Relaxed surfaces of Ga5As3S3 (Pna21)

Miller indices refer to the conventional cell with roughly a = 13.4 Å, b = 11.6 Å, c = 6.4 Å. A slab's termination, or an adsorbate's site, needn't be the most stable one. Unless it was free, the lattice is the bulk crystal's, which may come from another functional.

A (010) slab (12 As, 20 Ga and 12 S atoms), relaxed in r2SCAN+rVV10:
44
Lattice="6.3801 0 0 0 13.4068 0 0 0 23.8702" pbc="T T F"
As 3.935 6.315 6.804
As 0.743 3.738 6.908
S 0.76 10.401 6.999
S 3.761 12.763 7.086
Ga 3.024 4.211 7.424
Ga 6.121 5.8 7.638
Ga 2.812 10.855 7.598
Ga 3.092 0.437 8.934
Ga 0.059 9.398 8.875
S 0.75 0.474 8.985
Ga 0.094 2.701 9.011
As 4.009 2.687 9.007
Ga 3.128 7.044 9.016
S 0.764 7.188 9.113
As 3.988 9.351 9.084
S 0.78 3.929 10.863
Ga 3.137 3.992 10.917
S 3.853 6.094 10.905
As 0.808 10.5 10.939
Ga 0.039 12.816 10.919
As 3.987 12.828 10.968
Ga 3.247 10.522 11.094
Ga 0.057 2.884 12.776
As 0.797 0.579 12.902
As 3.998 2.907 12.932
Ga 3.229 0.591 12.951
S 0.663 7.313 12.965
Ga 6.327 9.415 12.953
S 3.97 9.478 13.007
As 0.798 4.056 14.786
S 3.954 6.219 14.758
Ga 6.318 6.362 14.854
As 0.819 10.719 14.863
Ga 3.284 10.706 14.86
S 3.94 12.932 14.885
Ga 6.282 12.97 14.936
Ga 3.249 4.009 14.996
Ga 2.931 7.606 16.233
Ga 6.002 2.552 16.273
Ga 6.214 9.196 16.446
S 0.571 0.644 16.784
S 3.95 3.006 16.871
As 3.933 9.669 16.962
As 0.745 7.092 17.066

A (110) slab (24 As, 40 Ga and 24 S atoms), relaxed in r2SCAN+rVV10 with the first 56 atoms held:
88
Lattice="6.3801 0 0 0 17.7197 0 0 0 33.4256" pbc="T T F"
As 0.762 4.893 11.223
Ga 3.191 4.852 11.173
As 0.747 1.123 11.823
Ga 3.191 1.194 11.878
Ga 0.001 12.819 11.945
As 3.952 12.863 11.992
As 0.762 15 12.667
Ga 3.191 15.044 12.715
Ga 0.001 8.95 12.782
As 3.937 9.021 12.837
As 3.952 5.251 13.436
Ga 0.001 5.291 13.486
As 0.776 11.133 13.522
Ga 3.215 11.21 13.588
Ga 6.273 1.348 14.11
S 3.915 1.375 14.066
S 0.717 7.344 14.279
Ga 3.068 7.326 14.359
Ga 3.215 3.433 14.841
As 0.776 3.487 14.926
S 3.907 15.532 14.86
Ga 6.258 15.613 14.854
S 0.608 17.573 15.584
S 3.915 11.678 15.736
Ga 6.273 11.631 15.756
Ga 3.191 13.817 16.232
As 0.747 13.861 16.31
S 3.798 7.764 16.404
S 0.608 9.956 17.022
As 3.937 3.859 17.115
Ga 0.001 3.903 17.194
S 0.725 6.042 17.689
Ga 3.083 6.089 17.669
S 3.798 0.147 17.842
As 3.966 14.233 18.5
Ga 3.068 2.107 18.572
S 0.717 2.188 18.565
Ga 0.025 14.287 18.585
S 3.907 10.376 19.146
Ga 6.258 10.394 19.067
Ga 3.083 16.372 19.316
S 0.725 16.345 19.36
Ga 0.025 6.51 19.838
As 3.966 6.586 19.904
Ga 3.191 12.428 19.939
As 0.762 12.469 19.99
As 0.747 8.699 20.589
Ga 3.191 8.77 20.644
Ga 0.001 2.676 20.711
As 3.952 2.719 20.758
As 0.762 4.857 21.434
Ga 3.191 4.9 21.481
Ga 0.001 16.526 21.548
As 3.937 16.597 21.603
As 3.952 12.827 22.202
Ga 0.001 12.867 22.252
S 3.951 4.258 6.567
Ga 6.015 4.359 7.408
As 0.688 6.522 7.354
Ga 2.912 5.77 7.747
S 0.497 2.491 8.211
S 3.723 10.3 9.082
As 3.996 6.638 9.728
Ga 0.082 6.678 9.714
S 0.657 12.513 9.799
Ga 2.722 11.937 10.128
Ga 6.237 2.821 10.329
S 3.886 2.804 10.37
S 0.716 8.731 10.592
Ga 3.064 8.736 10.553
As 3.767 16.693 10.953
Ga 6.045 16.742 11.483
Ga 2.855 0.978 21.942
As 0.577 1.027 22.473
S 3.906 8.989 22.834
Ga 6.254 8.983 22.873
S 0.695 14.915 23.055
Ga 3.047 14.899 23.097
Ga 5.912 5.783 23.297
S 3.847 5.206 23.627
Ga 3.272 11.042 23.712
As 0.806 11.082 23.698
S 0.533 7.42 24.344
S 3.687 15.228 25.215
Ga 6.102 11.95 25.678
Ga 2.825 13.361 26.017
As 3.878 11.197 26.072
S 0.761 13.462 26.859

A (210) slab (24 As, 40 Ga and 24 S atoms), relaxed in r2SCAN+rVV10:
88
Lattice="6.3801 0 0 0 26.7716 0 0 0 23.9164" pbc="T T F"
S 3.991 10.586 6.844
As 0.736 12.974 6.763
As 3.919 24.032 6.776
As 0.73 26.576 6.831
As 3.941 3.82 6.899
S 0.795 6.131 6.989
S 0.744 19.507 6.957
S 3.798 17.162 7.122
Ga 2.948 12.406 7.446
Ga 6.192 24.443 7.369
Ga 2.803 19.073 7.509
Ga 6.06 10.969 7.591
Ga 2.935 26.055 7.595
Ga 6.139 4.335 7.68
Ga 2.865 5.792 7.742
Ga 0.068 20.553 8.829
Ga 0.123 13.967 8.903
As 4.009 20.63 8.899
As 0.802 22.892 8.921
Ga 3.242 22.952 8.851
Ga 3.279 2.787 9.002
S 0.574 9.509 8.981
As 4.04 13.913 9.005
S 0.77 16.199 9.034
Ga 3.115 16.174 9.021
Ga 6.331 0.486 9.061
S 3.961 0.573 9.153
As 0.823 2.791 9.23
S 3.756 7.199 9.184
S 3.968 24.042 10.789
Ga 6.324 24.162 10.849
Ga 6.329 10.551 10.852
As 0.827 12.822 10.93
As 0.821 19.5 10.933
S 0.656 26.261 10.927
Ga 3.147 6.091 11.026
S 3.97 10.578 10.955
Ga 3.256 12.783 11.026
Ga 0.06 17.184 11.001
As 3.994 17.27 11.043
Ga 3.264 19.594 10.976
As 3.986 3.802 11.126
S 0.779 6.057 11.067
Ga 0.048 3.862 11.274
Ga 3.238 22.909 12.643
S 3.969 20.715 12.849
As 0.795 22.97 12.791
Ga 0.074 7.177 12.941
As 0.804 9.501 12.873
Ga 3.25 9.587 12.915
Ga 0.066 13.988 12.89
Ga 6.337 20.681 12.89
S 3.846 0.51 12.989
As 4.011 7.271 12.984
As 4.017 13.95 12.987
S 0.78 16.193 12.961
Ga 3.134 2.609 13.067
S 0.778 2.73 13.127
Ga 3.139 16.221 13.064
S 0.566 19.572 14.733
As 4.013 23.981 14.686
S 0.771 26.199 14.764
S 3.96 10.573 14.882
Ga 6.305 10.598 14.895
As 0.85 12.858 14.912
S 3.764 17.263 14.936
Ga 0.089 23.985 14.914
Ga 3.141 26.286 14.855
As 3.992 3.88 14.996
As 0.819 6.142 15.017
Ga 3.313 12.805 15.013
Ga 0.052 3.819 15.065
Ga 3.258 6.218 15.087
Ga 6.055 20.98 16.174
Ga 2.948 22.437 16.237
Ga 6.125 0.716 16.322
Ga 2.87 15.803 16.325
Ga 5.993 7.699 16.408
Ga 3.002 2.329 16.547
Ga 6.138 14.365 16.47
S 0.608 9.61 16.794
S 3.985 20.641 16.928
S 3.934 7.264 16.959
As 0.751 22.952 17.018
As 3.92 0.196 17.086
As 0.729 2.739 17.14
S 0.801 16.186 17.073
As 3.926 13.798 17.154

A (120) slab (24 As, 40 Ga and 24 S atoms), relaxed in r2SCAN+rVV10:
88
Lattice="6.3801 0 0 0 29.2099 0 0 0 24.4141" pbc="T T F"
S 4.079 10.695 6.847
S 0.756 0.509 7.011
S 3.866 14.445 7.363
Ga 6.18 10.697 7.53
As 3.79 18.358 7.628
S 1.294 4.185 7.73
As 0.865 8.549 7.719
S 0.933 12.564 7.762
Ga 2.009 2.074 7.896
Ga 5.929 14.249 7.959
Ga 3.101 9.235 8.146
As 3.784 22.113 8.279
Ga 5.951 18.169 8.512
As 3.766 26.04 8.544
Ga 3.274 16.216 8.649
As 0.783 16.11 8.949
Ga 6.279 0.552 9.089
S 0.773 19.999 9.064
Ga 5.972 21.919 9.06
As 3.864 0.867 9.214
Ga 3.185 19.994 9.353
Ga 5.961 25.863 9.36
Ga 0.229 4.36 9.736
S 4.226 4.491 9.825
Ga 3.244 23.97 9.768
As 0.765 23.838 9.902
Ga 0.245 8.387 10.055
Ga 3.142 27.82 10.087
As 4.176 8.427 10.163
As 0.678 27.796 10.279
S 3.746 12.226 10.425
As 0.905 2.284 10.715
Ga 3.392 2.546 10.865
As 0.986 6.268 11.034
As 3.898 15.902 11.007
Ga 3.417 6.283 11.071
Ga 6.34 15.856 11.266
S 0.898 10.164 11.417
Ga 3.252 10.325 11.452
S 3.672 19.848 11.522
Ga 3.02 13.789 11.843
S 3.88 23.787 12.033
S 0.665 13.802 12.062
Ga 3.049 17.836 12.206
Ga 6.239 23.681 12.208
S 0.69 17.73 12.381
S 3.855 27.715 12.352
Ga 6.21 27.727 12.571
S 0.482 21.669 12.892
Ga 0.062 1.982 12.962
S 4.088 2.143 12.997
Ga 3.15 25.66 13.148
Ga 0.227 6.024 13.343
As 4.176 6.039 13.38
As 0.707 25.615 13.407
Ga 0.201 9.761 13.55
As 4.095 10.023 13.699
S 0.556 0.081 13.989
As 3.868 13.721 14.135
As 0.986 3.88 14.252
Ga 6.332 13.696 14.327
Ga 3.435 3.92 14.359
As 3.955 17.679 14.512
S 1.036 7.816 14.589
Ga 0.054 17.547 14.646
Ga 3.419 7.947 14.678
Ga 2.771 15.654 15.054
Ga 6.375 21.523 15.061
As 0.674 11.44 15.2
Ga 3.089 11.755 15.325
Ga 2.782 19.598 15.354
S 3.963 21.518 15.35
As 3.973 25.407 15.465
Ga 0.084 25.301 15.766
As 0.575 15.477 15.87
Ga 2.761 23.348 15.902
As 0.594 19.404 16.135
Ga 6.291 3.072 16.268
Ga 5.199 10.233 16.518
Ga 2.739 27.268 16.455
As 4.055 3.758 16.695
S 4.484 8.122 16.684
S 4.123 28.953 16.652
As 0.6 23.159 16.786
Ga 2.99 1.61 16.884
S 0.675 27.072 17.051
S 3.946 11.798 17.403
S 0.889 1.612 17.567
